Computed properties of Na3TaPo4 (I-43m)

This crystal was modelled from Rb3TaPo4 (I-43m; itself a constructed crystal) by replacing Rb by Na.

The geometry is from PBEsol (VASP, 450 eV cutoff) under symmetry constraints. Single-point runs followed with the hybrid HSE06 (VASP). Values from the machine-learned potential PET-MAD-S 1.6 and r2SCAN (VASP) follow a separate relaxation.

Computing times, on virtual CPUs of a shared Intel Xeon server
Method | k-points | One run
PBEsol (VASP) | 4×4×4 | 91 s on 1 CPU
r2SCAN (VASP) | 4×4×4 | 2.7 min on 2 CPUs
HSE06 (VASP) | 2×2×2 | 2.2 min on 6 CPUs
PET-MAD-S 1.6 | n/a | under 1 s on 1 CPU
One run is the wall time to compute the 8-atom cell from scratch, at fixed geometry with those k-points, plus any analysis of its bands, orbitals and charges, which differs between methods.

Spin-orbit coupling splits the 6p bands of Po by 2 eV or more, so the gaps, masses and densities of states of a method without it are rough.

The crystal is cubic, I-43m (No. 217), with a = 8.052 Å. Its sites are Na 6b (0, 0, 1/2); Ta 2a (0, 0, 0); Po 8c (0.305, 0.305, 0.305).

Property | PBEsol | HSE06 | PET-MAD-S 1.6 | r2SCAN
Band gap (eV) | 0.46 | 1.02 | n/a | 0.82
Formation energy (eV/atom) | −0.331 | n/a | −0.529 | −0.544
Volume per atom (Å³) | 32.63 | n/a | 33.16 | 34.50
Bulk modulus (GPa) | 18 | n/a | 19 | n/a
Harmonic-mean electron mass (m_e) | 0.426 | n/a | n/a | 0.621
Harmonic-mean hole mass (m_e) | 0.30 | n/a | n/a | 0.38
Shear modulus (GPa) | 3 | n/a | 7 | n/a
Debye temperature from elasticity (K) | 69 | n/a | 108 | n/a
Highest TO phonon at Γ (cm⁻¹) | 166 | n/a | 172 | n/a

In PBEsol the gap is direct; the valence edge is mainly Po p; the conduction edge is mainly Ta d.

At 0 K, PBEsol finds no imaginary vibration at the zone centre, though PET-MAD-S 1.6 finds a vibration that is very soft or unstable.